Relaxed surfaces of TlPb5Cs6Br18 (P-1)

Miller indices refer to the conventional cell with roughly a = 11.6 Å, b = 14.2 Å, c = 16.4 Å, alpha = 71.4°, beta = 87.8°, gamma = 67.3°. A slab's termination, or an adsorbate's site, needn't be the most stable one. Unless it was free, the lattice is the bulk crystal's, which may come from another functional.

A (011) slab (36 Br, 12 Cs, 10 Pb and 2 Tl atoms), relaxed in r2SCAN+rVV10 with the first 30 atoms held:
60
Lattice="11.5475 0 0 4.6288 17.2894 0 0 0 25.9297" pbc="T T F"
Br 10.552 11.037 11.442
Br 4.511 16.675 11.383
Br 6.323 0.209 11.61
Cs 2.468 2.991 11.634
Br 11.869 5.938 11.625
Br 5.62 11.703 11.592
Cs 12.996 14.441 11.647
Cs 7.641 14.724 11.598
Cs 8.428 3.237 11.68
Cs 7.718 8.741 11.717
Cs 13.682 9.156 11.704
Br 5.368 5.214 11.819
Br 3.077 0.479 14.111
Br 10.99 2.538 14.111
Br 4.675 8.4 14.144
Br 14.012 12.098 14.113
Br 10.09 14.295 14.118
Br 8.562 6.209 14.195
Pb 4.854 17.008 14.48
Pb 11.475 5.544 14.555
Pb 5.663 5.613 14.644
Pb 5.258 11.311 14.562
Tl 11.032 11.311 14.562
Pb 10.589 17.077 14.568
Br 13.502 16.412 14.928
Br 6.445 2.794 15.012
Br 2.811 4.853 15.012
Br 11.974 8.327 15.005
Br 8.052 10.524 15.01
Br 5.842 14.221 14.979
Br 5.666 14.738 7.95
Br 13.475 16.208 8.271
Br 8.032 10.598 8.417
Br 11.314 2.189 8.496
Br 11.955 8.472 8.462
Br 6.457 2.866 8.597
Br 2.778 4.901 8.575
Pb 10.806 11.398 8.717
Tl 15.995 16.893 8.733
Pb 11.445 5.791 8.836
Pb 5.159 11.374 8.841
Pb 10.43 17.281 8.835
Pb 5.554 5.601 8.987
Br 10.203 14.253 9.147
Br 3.072 0.354 9.317
Br 4.776 8.6 9.32
Br 13.844 11.913 9.268
Br 8.567 6.129 9.427
Cs 3.371 2.256 17.249
Cs 9.109 2.262 17.184
Cs 8.447 13.462 17.235
Cs 13.891 13.704 17.225
Br 0.43 0.094 17.303
Cs 2.991 8.126 17.332
Cs 9.045 8.123 17.314
Br 11.218 5.192 17.449
Br 5.924 5.97 17.55
Br 4.93 11.19 17.465
Br 10.329 16.76 17.454
Br 11.252 11.289 17.756

A (110) slab (72 Br, 24 Cs, 20 Pb and 4 Tl atoms), relaxed in r2SCAN+rVV10 with the first 69 atoms held:
120
Lattice="14.3518 0 0 4.6312 15.8841 0 0 0 36.4412" pbc="T T F"
Pb 11.741 15.042 12.654
Pb 9.432 7.102 12.796
Cs 2.671 0.36 13.023
Br 9.515 0.887 13.001
Br 11.278 4.701 13.081
Br 11.881 8.963 13.273
Br 5.179 12.888 13.332
Cs 4.298 9.1 13.642
Br 3.337 3.76 13.797
Br 13.085 12.803 14.283
Pb 11.847 2.15 14.37
Br 15.328 7.303 14.456
Pb 14.223 10.091 14.485
Br 5.918 0.421 15.112
Cs 9.702 11.115 15.252
Br 14.146 3.397 15.743
Cs 6.59 3.956 15.669
Br 8.821 7.341 15.707
Br 17.2 15.273 15.659
Br 16.741 11.418 15.794
Pb 2.219 5.15 16.13
Tl 4.535 13.092 16.13
Br 4.644 6.903 16.518
Br 6.68 14.766 16.467
Br 9.969 2.958 16.554
Cs 12.2 6.343 16.592
Br 6.221 10.911 16.602
Cs 13.719 15.069 17.009
Br 12.872 9.878 17.149
Pb 4.567 0.209 17.776
Br 3.462 2.997 17.805
Pb 6.943 8.15 17.891
Br 10.337 13.38 17.977
Br 15.453 6.539 18.464
Cs 14.492 1.2 18.619
Br 3.891 13.296 18.929
Br 6.909 1.337 18.987
Br 7.512 5.599 19.18
Cs 16.119 9.94 19.238
Br 9.275 9.413 19.26
Pb 9.358 3.198 19.465
Pb 11.68 11.142 19.607
Br 11.1 0.788 19.913
Br 11.689 4.766 19.851
Br 14.085 12.913 19.98
Br 5.162 9.031 20.123
Cs 7.219 12.297 20.123
Cs 4.091 5.31 20.494
Br 7.999 15.773 20.478
Br 12.936 9.098 21.169
Tl 14.144 6.18 21.267
Pb 16.46 14.122 21.267
Br 1.002 3.261 21.365
Cs 9.846 7.049 22.041
Br 10.57 12.47 22.056
Cs 6.718 0.062 22.411
Br 8.775 3.329 22.411
Br 17.189 11.571 22.622
Br 4.483 15.33 22.555
Br 2.248 7.594 22.684
Pb 2.257 1.218 22.928
Pb 4.579 9.162 23.07
Cs 12.17 2.42 23.296
Br 4.662 2.947 23.274
Br 6.425 6.761 23.355
Br 7.028 11.023 23.547
Br 14.677 14.948 23.606
Cs 13.797 11.16 23.916
Br 12.836 5.82 24.071
Br 8.423 11.436 8.524
Br 5.911 4.503 8.818
Cs 9.529 14.97 8.796
Br 11.346 0.189 9.038
Br 12.66 3.933 8.961
Pb 13.783 1.432 9.192
Cs 6.708 8.002 9.261
Br 13.779 7.771 9.404
Pb 16.259 8.926 9.486
Br 6.138 14.742 9.809
Br 4.477 10.7 9.916
Br 9.973 6.982 9.991
Br 2.49 2.855 10.065
Br 12.747 13.983 10.139
Cs 9.338 3.234 10.191
Cs 11.469 10.534 10.193
Pb 6.844 12.129 10.832
Br 3.31 6.876 10.889
Tl 4.635 4.083 11.165
Br 5.929 1.561 11.3
Br 15.452 10.462 11.694
Cs 14.536 5.112 11.76
Cs 16.287 13.998 11.977
Br 13.676 1.41 12.06
Br 9.352 13.312 12.191
Br 6.688 5.564 12.427
Br 7.82 9.545 12.392
Br 8.281 14.717 24.272
Pb 6.936 4.089 24.92
Pb 9.486 11.992 24.921
Br 10.69 9.158 24.974
Cs 2.236 5.515 25.556
Cs 5.028 13.316 25.584
Br 7.189 1.396 25.961
Br 1.891 1.979 25.968
Br 9.536 5.239 26.135
Br 4.118 9.352 26.179
Br 12.597 0.477 26.275
Br 11.811 13.215 26.261
Br 14.607 8.586 26.373
Pb 11.943 6.738 26.523
Cs 7.516 8.308 26.499
Tl 14.101 15.261 26.615
Br 15.956 12.379 26.718
Br 5.452 5.238 27.055
Br 7.979 11.862 27.364
Cs 9.157 15.449 27.577
Br 13.663 4.756 27.718
Pb 16.392 9.999 27.904
Pb 14.356 1.624 28.035
Br 5.784 15.06 28.75

A (100) slab (36 Br, 12 Cs, 10 Pb and 2 Tl atoms), relaxed in r2SCAN+rVV10 with the first 25 atoms held:
60
Lattice="14.1428 0 0 5.424 15.6311 0 0 0 27.0415" pbc="T T F"
Br 11.033 13.587 11.541
Br 16.85 10.164 11.701
Br 7.837 7.003 11.849
Br 14.389 2.413 11.867
Cs 6.92 3.212 11.882
Br 18.015 14.27 12.296
Pb 11.644 1.391 12.441
Pb 14.232 9.233 12.412
Br 10.625 4.336 12.744
Cs 7.729 15.096 12.715
Br 6.737 11.343 12.941
Br 8.921 0.388 12.992
Br 11.397 8.122 13.149
Br 3.592 4.742 13.357
Cs 4.88 8.059 13.757
Br 13.917 11.847 13.847
Tl 9.468 6.455 14.157
Pb 12.18 14.27 14.157
Br 5.018 1.062 14.467
Cs 14.055 4.85 14.557
Br 15.343 8.167 14.957
Br 7.538 4.787 15.165
Br 10.014 12.521 15.322
Br 12.198 1.566 15.373
Cs 16.63 13.444 15.599
Br 17.33 12.227 8.109
Br 10.163 7.707 8.474
Cs 16.606 8.693 8.572
Br 8.39 4.101 8.782
Pb 7.572 6.735 8.923
Tl 10.084 14.752 8.882
Br 6.065 9.565 9.327
Cs 11.872 4.724 9.451
Br 7.461 13.405 9.5
Br 4.57 5.857 9.649
Br 10.94 1.248 9.728
Br 13.304 10.21 9.889
Pb 4.959 12.032 10.251
Br 4.058 1.655 10.39
Cs 14.87 13.442 10.48
Cs 9.574 10.372 10.746
Pb 2.547 4.167 10.81
Br 14.745 6.517 11.077
Br 8.243 8.628 15.591
Pb 7.326 11.365 15.617
Pb 4.711 3.746 16.158
Cs 12.037 9.708 16.292
Br 6.266 14.306 16.264
Br 11.043 6.007 16.354
Br 4.42 10.504 16.355
Br 2.054 2.764 16.79
Br 13.141 14.495 16.911
Br 4.336 6.454 17.037
Cs 9.061 2.113 17.061
Pb 16.577 8.832 17.457
Pb 13.762 0.88 17.587
Cs 9.713 15.336 17.671
Br 14.9 11.006 17.915
Br 5.852 2.717 18.531
Br 16.963 15.32 18.696

A (01-1) slab (72 Br, 24 Cs, 20 Pb and 4 Tl atoms), relaxed in r2SCAN+rVV10 with the first 72 atoms held:
120
Lattice="11.5475 0 0 5.1443 24.2114 0 0 0 36.1082" pbc="T T F"
Cs 8.458 22.09 12.869
Br 8.191 13.336 13.02
Br 2.533 7.344 13.221
Br 5.633 9.836 13.641
Br 11.487 19.646 13.721
Tl 5.33 7.12 13.866
Pb 11.104 7.12 13.866
Br 4.318 18.806 14.01
Br 5.027 4.404 14.09
Br 8.127 6.897 14.51
Br 2.47 0.904 14.711
Br 11.467 4.388 14.944
Cs 7.347 16.362 14.862
Br 4.303 13.926 15.131
Pb 5.369 1.486 15.178
Pb 11.104 1.418 15.267
Br 11.602 13.074 15.272
Cs 13.31 16.477 15.26
Cs 2.504 10.525 15.478
Br 15.855 22.693 15.609
Cs 8.696 10.643 15.74
Br 8.221 2.031 15.824
Br 7.647 20.268 15.905
Br 10.809 23.059 16.262
Br 4.652 7.373 16.567
Br 11.548 8.128 16.633
Pb 10.536 19.976 16.591
Pb 4.77 19.937 16.658
Br 10.18 17.196 17.019
Br 7.68 13.612 17.402
Br 13.426 19.733 17.384
Cs 7.612 5.052 17.646
Br 5.248 17.215 17.701
Br 4.587 2.54 17.818
Cs 2.024 5.068 17.896
Pb 4.887 14.24 18.054
Tl 10.66 14.24 18.054
Cs 7.749 23.413 18.212
Br 11.59 1.73 18.29
Br 4.525 11.266 18.408
Cs 13.708 23.429 18.462
Br 7.895 8.748 18.724
Br 13.641 14.869 18.706
Br 11.141 11.285 19.089
Pb 5.003 8.544 19.45
Pb 10.784 8.505 19.517
Br 9.773 20.353 19.475
Br 5.121 21.108 19.541
Br 10.512 5.422 19.846
Br 2.126 8.213 20.203
Br 7.955 2.238 20.284
Cs 12.625 17.838 20.368
Br 5.466 5.788 20.5
Cs 7.27 17.955 20.63
Pb 5.072 2.852 20.841
Cs 8.01 12.004 20.848
Br 9.719 15.407 20.836
Pb 10.807 2.783 20.93
Br 5.47 14.555 20.978
Cs 13.974 12.119 21.246
Br 9.854 24.093 21.164
Br 2.159 3.365 21.397
Br 13.194 21.584 21.598
Br 16.294 24.077 22.018
Br 5.455 9.675 22.098
Pb 10.217 21.361 22.243
Tl 15.99 21.361 22.243
Br 9.834 8.835 22.387
Br 4.14 18.645 22.467
Br 7.24 21.137 22.887
Br 13.13 15.145 23.088
Cs 12.863 6.391 23.239
Br 10.71 17.24 8.365
Br 8.322 1.154 9.358
Cs 13.418 15.073 9.43
Br 10.738 12.723 9.463
Tl 16.499 24.198 9.53
Pb 5.638 0.144 9.586
Cs 8.355 15.207 9.931
Br 11.008 21.612 10.099
Br 2.773 0.647 10.292
Br 13.927 18.688 10.342
Pb 11.017 18.511 10.902
Br 5.395 21.453 11.035
Br 10.792 5.838 11.318
Pb 5.148 18.636 11.291
Br 5.03 15.421 11.426
Br 14.063 12.251 11.846
Br 8.07 18.384 11.844
Cs 1.99 3.661 12.116
Br 11.303 15.89 12.205
Pb 11.102 12.691 12.33
Br 6.072 0.54 12.368
Br 10.773 1.059 12.364
Cs 8.302 3.608 12.353
Cs 13.785 22.126 12.632
Pb 5.222 12.775 12.696
Br 10.693 9.869 12.836
Br 10.524 18.613 23.173
Pb 4.565 15.638 23.461
Cs 7.899 0.626 23.606
Cs 7.7 6.191 23.617
Br 5.443 3.123 23.673
Br 10.264 3.543 23.656
Br 10.024 12.716 23.847
Pb 10.215 15.688 23.772
Cs 2.675 0.688 23.994
Br 13.238 10.045 24.212
Br 7.272 16.182 24.261
Br 4.726 13.053 24.655
Pb 4.591 9.635 24.834
Br 10.523 22.652 24.775
Br 4.42 6.909 24.929
Pb 10.321 9.761 25.243
Br 7.394 9.73 25.692
Br 10.549 7.079 25.923
Cs 12.935 13.146 26.146
Br 10.58 15.691 26.615
Cs 7.916 13.264 26.66
Br 10.62 11.098 27.763

A (10-1) slab (72 Br, 24 Cs, 20 Pb and 4 Tl atoms), relaxed in r2SCAN+rVV10 with the first 66 atoms held:
120
Lattice="14.1428 0 0 -4.2151 18.1391 0 0 0 35.3404" pbc="T T F"
Cs 9.528 15.812 12.612
Br 11.725 7.493 12.701
Pb 2.252 2.726 13.105
Pb 7.216 11.795 13.105
Br 2.707 16.097 13.51
Cs 4.903 7.778 13.599
Br 6.737 17.779 13.828
Br 4.509 11.381 14.229
Br 3.99 0.578 14.269
Br 1.196 8.603 14.296
Br 8.318 9.427 14.537
Br 10.559 3.813 14.616
Cs -2.13 10.612 14.568
Pb 0.089 15.757 14.631
Pb 9.462 6.65 14.665
Cs 6.702 2.897 14.759
Br 3.399 4.808 14.83
Br 0.087 1.987 15.073
Br 0.605 12.891 15.098
Br 7.837 13.618 15.476
Cs -0.175 5.549 15.729
Br -2.746 15.285 15.878
Pb 11.506 1.494 16.105
Pb 2.365 10.62 16.2
Cs 4.88 15.589 16.409
Br 7.388 6.044 16.501
Br 11.201 7.591 16.9
Br 8.761 1 17.169
Br 4.046 8.548 17.238
Br 1.2 16.378 17.319
Cs 2.088 0.343 17.623
Br 8.31 17.065 17.58
Tl 4.504 5.451 17.67
Cs 6.92 10.56 17.717
Tl 9.468 14.521 17.67
Br 10.625 11.976 17.761
Br 3.592 12.664 18.021
Br 4.962 2.354 18.103
Br 0.247 9.902 18.172
Br 11.949 3.311 18.441
Br 1.62 4.858 18.839
Cs -0.088 13.452 18.932
Pb 6.642 0.282 19.141
Pb 11.644 9.409 19.235
Br 7.538 13.756 19.462
Cs 9.183 5.353 19.612
Br -3.045 15.423 19.865
Br 4.187 16.15 20.243
Br 8.921 8.916 20.268
Br 5.609 6.094 20.51
Cs 2.305 8.005 20.582
Pb -0.455 4.253 20.675
Br -1.551 7.089 20.725
Pb 4.703 13.285 20.709
Cs 11.138 0.291 20.773
Br 0.69 1.475 20.804
Br 7.811 2.299 21.044
Br 5.018 10.325 21.072
Br 0.283 17.661 21.111
Br -1.944 11.262 21.512
Cs 4.104 3.124 21.742
Br 2.086 12.944 21.831
Pb 6.756 8.177 22.235
Pb -2.423 17.246 22.235
Br 11.426 3.409 22.639
Cs 9.407 13.23 22.728
Br 10.258 11.263 8.176
Tl 9.856 18.13 8.471
Cs 7.336 13.378 8.79
Br 6.305 6.73 8.987
Br 10.4 15.235 9.014
Br 9.912 4.829 9.402
Br 3.242 15.716 9.471
Br 7.21 17.448 9.72
Pb -2.278 12.813 9.859
Pb 7.215 4.376 10.022
Cs 9.302 8.372 10.188
Br 2.95 8.941 10.797
Br 6.428 10.441 10.778
Cs 0.626 17.934 10.759
Br 1.072 0.726 11.163
Br -0.577 10.702 11.196
Br 4.455 3.325 11.313
Br 8.075 1.568 11.439
Cs 11.803 2.581 11.513
Pb 4.877 16.969 11.454
Pb 0.485 7.979 11.583
Cs 2.452 12.765 11.655
Br 10.018 12.309 11.948
Br 6.112 14.271 11.979
Br -0.923 14.914 11.96
Br 0.53 4.889 12.095
Br 7.599 5.7 12.529
Br 1.439 5.143 22.851
Br 8.488 6.039 23.218
Br -1.274 14.776 23.285
Br 5.694 14.181 23.361
Br 8.929 16.772 23.354
Cs 2.432 16.187 23.623
Pb 8.658 2.939 23.7
Cs 11.224 8.452 23.881
Br 0.905 9.242 23.902
Pb -0.146 12.068 23.936
Br 4.538 7.557 23.993
Br 7.821 10.097 24.012
Br 9.599 0.278 24.167
Br 6.031 1.947 24.545
Cs 4.212 11.14 24.616
Br 2.526 0.305 24.792
Cs -0.398 2.411 25.172
Pb 1.688 6.63 25.252
Br -2.409 11.666 25.544
Pb 7.236 16.108 25.581
Br -0.965 6.029 25.823
Br 1.478 13.399 25.909
Br 8.502 13.728 26.189
Br 2.562 4.121 26.515
Cs -2.441 15.168 26.621
Tl 4.225 1.732 26.909
Br 8.967 17.597 27.216

A (111) slab (72 Br, 24 Cs, 20 Pb and 4 Tl atoms), relaxed in r2SCAN+rVV10 with the first 70 atoms held:
120
Lattice="14.3518 0 0 -4.8676 17.2237 0 0 0 35.3294" pbc="T T F"
Br 5.924 0.103 12.576
Cs 0.126 5.857 12.568
Pb 11.814 1.9 12.927
Br 6.895 5.747 12.946
Pb 2.205 10.511 12.927
Br 0.962 13.239 12.868
Br -2.486 15.276 12.909
Br 3.448 7.784 12.987
Br 3.353 3.696 13.279
Cs 4.284 15.166 13.286
Br 11.085 4.754 13.362
Br 8.807 12.523 13.894
Cs -2.166 11.194 14.009
Br 4.63 11.688 14.284
Pb 9.343 6.956 14.439
Pb -0.143 15.458 14.554
Br -0.162 2.102 14.682
Cs 6.703 2.682 14.934
Br 10.032 1.168 15.297
Br 7.498 9.053 15.643
Br 1.087 10.235 15.629
Br 11.674 7.984 15.684
Cs 9.688 15.823 15.781
Br 3.586 0.532 16.01
Pb 2.242 3.301 16.037
Br 0.987 5.873 16.002
Pb 6.928 11.869 16.13
Br 2.375 15.743 16.396
Cs 4.077 8.038 16.525
Br -1.494 13.699 16.565
Br 6.206 14.854 16.742
Br 8.76 5.304 16.882
Cs 12.156 4.046 17.051
Br 4.647 4.482 17.347
Tl -0.222 8.274 17.665
Tl 4.52 16.886 17.665
Br 9.261 12.066 17.982
Cs 1.752 12.502 18.279
Br 5.148 11.244 18.447
Br 7.702 1.694 18.587
Br 1.05 2.849 18.764
Cs 9.831 8.51 18.804
Br 11.533 0.805 18.934
Pb 6.98 4.679 19.199
Br -1.431 10.675 19.327
Pb -2.686 13.247 19.292
Br -4.03 16.016 19.319
Cs 4.22 0.725 19.549
Br 2.234 8.564 19.645
Br -1.531 6.313 19.7
Br 6.41 7.495 19.687
Br 3.876 15.381 20.033
Cs 7.205 13.866 20.395
Br -0.281 14.447 20.648
Pb -0.3 1.09 20.775
Pb 4.565 9.592 20.89
Br 9.278 4.861 21.045
Cs 1.723 5.354 21.32
Br 5.101 4.025 21.435
Cs 9.625 1.382 22.043
Br 2.823 11.794 21.968
Br 10.555 12.852 22.05
Br 10.46 8.764 22.342
Br 2.042 1.272 22.421
Pb 11.703 6.037 22.402
Br 7.013 10.801 22.383
Pb 2.094 14.648 22.402
Br 12.946 3.31 22.462
Cs -0.57 10.691 22.761
Br 7.984 16.445 22.754
Tl -0.287 4.25 8.11
Br -0.385 16.472 8.783
Br -4.345 15.884 9.091
Cs 6.604 16.607 9.154
Br 12.247 6.263 9.44
Br 6.114 7.236 9.394
Cs 0.481 13.096 9.399
Br 2.057 5.124 9.609
Br 3.378 15.157 9.737
Pb -2.562 9.166 9.84
Pb 6.782 0.371 9.86
Br 5.676 3.227 9.92
Br 6.999 13.163 10.113
Cs 8.948 5.003 10.212
Br 3.323 11.085 10.414
Br -2.886 12.026 10.351
Br 13.309 2.506 10.48
Cs 2.381 1.176 10.968
Pb 4.573 5.621 11.119
Pb 9.39 14.123 11.223
Br 9.409 1.534 11.255
Br -0.309 9.295 11.472
Cs 6.524 9.956 11.752
Br 9.964 8.593 11.868
Br 7.69 16.256 12.639
Br 6.221 0.304 22.68
Cs 7.352 6.721 23.436
Br 3.932 7.995 23.461
Br -0.164 7.209 23.831
Br 4.551 15.047 24.05
Pb 4.409 2.417 24.052
Pb 9.405 10.954 24.193
Cs -2.681 15.236 24.472
Br 0.686 13.941 24.749
Br 2.56 4.54 24.917
Br 6.999 3.427 25.12
Br 10.634 5.536 25.124
Cs 4.868 11.542 25.091
Br 8.185 13.314 25.43
Pb 2.057 7.582 25.522
Pb 7.16 16.068 25.454
Br -2.616 11.364 25.614
Br 10.485 1.425 25.754
Cs -0.656 3.329 25.843
Br 1.581 10.274 25.803
Br 7.886 9.307 25.897
Cs 2.301 16.947 26.115
Br 3.848 0.754 26.265
Br 9.455 17.178 26.564
Tl 9.175 3.866 27.07

A (012) slab (72 Br, 24 Cs, 20 Pb and 4 Tl atoms), relaxed in r2SCAN+rVV10 with the first 51 atoms held:
120
Lattice="11.5475 0 0 -1.4027 25.7696 0 0 0 31.9203" pbc="T T F"
Br 4.511 24.08 12.152
Br 8.843 4.83 12.893
Br 5.474 2.359 13.145
Br 0.311 15.329 13.11
Cs 7.641 22.441 13.23
Cs 1.449 22.211 13.403
Cs 3.552 8.915 13.573
Cs 8.907 8.685 13.746
Br 0.929 2.998 13.831
Br 4.69 15.797 13.865
Br 9.108 0.526 14.082
Br 5.62 19.748 14.6
Pb 6.256 0.017 14.756
Pb 0.444 0.119 14.804
Br 0.489 7.046 14.824
Br 2.75 12.244 14.761
Pb -0.141 12.997 14.799
Pb 5.64 13.071 14.822
Br -0.996 19.087 14.77
Br 5.597 6.21 14.997
Br 8.529 13.805 14.955
Br 1.954 25.46 15.427
Br 10.09 23.206 15.67
Br 6.403 10.342 15.828
Cs 2.134 17.531 15.86
Cs 7.718 17.168 16.06
Cs 9.451 3.722 16.242
Cs 3.492 3.482 16.314
Br 5.842 23.532 16.47
Br -0.492 10.445 16.579
Br 2.465 21.247 16.666
Br 6.552 1.658 17.09
Br 8.937 7.188 17.348
Br 0.322 14.63 17.255
Tl 0.186 7.866 17.423
Pb 5.96 7.866 17.423
Tl -0.516 20.751 17.423
Pb 5.258 20.751 17.423
Br 2.983 8.544 17.498
Br 0.05 1.102 17.592
Br 5.368 14.074 17.756
Br 8.052 20.254 18.181
Br 0.864 5.288 18.267
Br 4.675 17.969 18.376
Cs 8.428 12.251 18.533
Cs 2.468 12.011 18.604
Cs 2.798 24.333 18.786
Br 5.516 5.39 19.018
Cs 8.382 23.97 18.986
Br 0.426 18.296 19.177
Br 8.562 16.042 19.419
Br 5.636 0.322 8.576
Br 8.753 11.245 8.731
Cs 7.886 18.586 8.808
Cs 2.437 19.035 8.78
Cs 3.004 6.82 8.946
Br 0.48 13.35 8.932
Br -0.522 17.16 9.245
Br 1.867 22.626 9.243
Br 5.62 4.165 9.406
Tl 4.708 23.491 9.418
Br 7.686 23.739 9.388
Tl 5.91 10.451 9.451
Pb -0.062 10.662 9.533
Pb -1.012 23.22 9.517
Br 4.928 16.565 9.593
Br 0.029 3.57 9.815
Br 2.831 10.188 10.24
Br 5.423 20.561 10.321
Br -0.36 7.63 10.409
Cs 8.327 1.756 10.677
Cs 3.035 1.833 10.75
Cs 9.03 14.038 10.941
Br 10.137 20.853 10.946
Br 6.26 7.988 11.186
Cs 3.045 13.752 11.254
Br -0.675 24.795 11.763
Pb 5.954 5.205 12.063
Pb 0.063 5.273 12.073
Br 3.053 5.589 12.131
Br 6.138 12.027 12.095
Pb -0.596 17.957 12.111
Pb 5.163 18.113 12.099
Br 8.048 17.305 12.16
Br -0.54 11.287 12.295
Br 2.254 18.86 12.299
Br 3.283 2.029 19.769
Br 9.042 3.314 19.846
Br 6.544 9.483 19.905
Pb 6.104 2.683 20.091
Br -0.067 22.448 20.071
Pb 0.397 2.806 20.184
Br -0.158 8.497 20.189
Pb -0.052 15.713 20.25
Pb 5.727 15.728 20.277
Br 4.778 21.687 20.388
Br 2.817 15.188 20.65
Br -0.411 12.546 20.836
Br 5.811 25.609 21.042
Cs 2.992 6.515 21.281
Cs 8.383 6.557 21.309
Br 6.453 13.257 21.528
Cs 9.099 19.269 21.531
Br 11.459 0.385 21.589
Br 3.058 10.234 21.717
Cs 2.73 18.788 21.803
Pb 0.078 10.357 22.382
Br 6.023 17.566 22.401
Br 0.101 4.576 22.474
Pb 5.92 10.327 22.544
Br 8.172 22.696 22.493
Br 2.485 24.351 22.528
Br 6.047 3.848 22.645
Pb 5.258 23.337 22.576
Pb -0.281 23.302 22.72
Br -0.251 16.73 22.8
Br 8.917 9.77 23.08
Cs 9.078 2.194 23.382
Br 5.622 7.686 23.402
Br 0.292 20.756 23.62

A (012) slab (72 Br, 24 Cs, 20 Pb and 4 Tl atoms), relaxed in r2SCAN+rVV10 with the first 51 atoms held:
120
Lattice="11.5475 0 0 -1.4027 25.7696 0 0 0 31.9203" pbc="T T F"
Br 4.511 24.08 12.152
Br 8.843 4.83 12.893
Br 5.474 2.359 13.145
Br 0.311 15.329 13.11
Cs 7.641 22.441 13.23
Cs 1.449 22.211 13.403
Cs 3.552 8.915 13.573
Cs 8.907 8.685 13.746
Br 0.929 2.998 13.831
Br 4.69 15.797 13.865
Br 9.108 0.526 14.082
Br 5.62 19.748 14.6
Pb 6.256 0.017 14.756
Pb 0.444 0.119 14.804
Br 0.489 7.046 14.824
Br 2.75 12.244 14.761
Pb -0.141 12.997 14.799
Pb 5.64 13.071 14.822
Br -0.996 19.087 14.77
Br 5.597 6.21 14.997
Br 8.529 13.805 14.955
Br 1.954 25.46 15.427
Br 10.09 23.206 15.67
Br 6.403 10.342 15.828
Cs 2.134 17.531 15.86
Cs 7.718 17.168 16.06
Cs 9.451 3.722 16.242
Cs 3.492 3.482 16.314
Br 5.842 23.532 16.47
Br -0.492 10.445 16.579
Br 2.465 21.247 16.666
Br 6.552 1.658 17.09
Br 8.937 7.188 17.348
Br 0.322 14.63 17.255
Tl 0.186 7.866 17.423
Pb 5.96 7.866 17.423
Tl -0.516 20.751 17.423
Pb 5.258 20.751 17.423
Br 2.983 8.544 17.498
Br 0.05 1.102 17.592
Br 5.368 14.074 17.756
Br 8.052 20.254 18.181
Br 0.864 5.288 18.267
Br 4.675 17.969 18.376
Cs 8.428 12.251 18.533
Cs 2.468 12.011 18.604
Cs 2.798 24.333 18.786
Br 5.516 5.39 19.018
Cs 8.382 23.97 18.986
Br 0.426 18.296 19.177
Br 8.562 16.042 19.419
Br 5.593 0.276 8.566
Br 8.726 11.181 8.786
Cs 7.895 18.503 8.797
Cs 2.457 18.935 8.778
Cs 2.762 6.633 8.916
Br 0.474 13.299 8.902
Br -0.518 17.087 9.27
Br 5.57 4.162 9.411
Br 1.844 22.427 9.385
Tl 4.703 23.437 9.421
Tl 5.875 10.404 9.469
Pb -0.078 10.621 9.535
Pb -1.014 23.215 9.527
Br 4.954 16.497 9.633
Br 7.712 23.92 9.571
Br 0.124 3.681 9.782
Br 2.812 10.068 10.176
Br 5.458 20.533 10.286
Br 11.068 7.65 10.492
Cs 8.303 1.743 10.669
Cs 3.034 1.802 10.768
Br 10.052 20.833 10.92
Cs 9.031 14.018 10.951
Br 6.298 7.989 11.222
Cs 3.016 13.707 11.258
Br -0.617 24.774 11.784
Pb 5.946 5.21 12.063
Pb 0.064 5.287 12.116
Br 6.115 12.011 12.096
Pb -0.595 17.97 12.11
Pb 5.177 18.107 12.107
Br 3.053 5.613 12.159
Br 8.057 17.289 12.173
Br -0.498 11.282 12.293
Br 2.267 18.84 12.298
Br 3.28 2.045 19.785
Br 9.038 3.313 19.845
Br 6.536 9.483 19.903
Pb 6.105 2.682 20.088
Br -0.067 22.451 20.063
Pb 0.393 2.805 20.181
Br -0.157 8.49 20.189
Pb -0.052 15.706 20.261
Pb 5.726 15.722 20.284
Br 4.783 21.687 20.387
Br 2.822 15.173 20.682
Br -0.405 12.531 20.835
Br 5.814 25.61 21.045
Cs 2.994 6.513 21.28
Cs 8.383 6.561 21.308
Br 6.461 13.246 21.53
Cs 9.095 19.258 21.523
Br 11.461 0.387 21.594
Br 3.057 10.239 21.72
Cs 2.727 18.784 21.799
Pb 0.087 10.346 22.381
Br 6.019 17.566 22.406
Br 0.097 4.583 22.467
Pb 5.926 10.326 22.548
Br 8.177 22.695 22.497
Br 2.487 24.329 22.532
Br 6.044 3.852 22.64
Pb 5.254 23.337 22.574
Pb -0.295 23.294 22.715
Br -0.248 16.742 22.807
Br 8.911 9.787 23.07
Cs 9.077 2.201 23.38
Br 5.623 7.683 23.403
Br 0.277 20.75 23.616
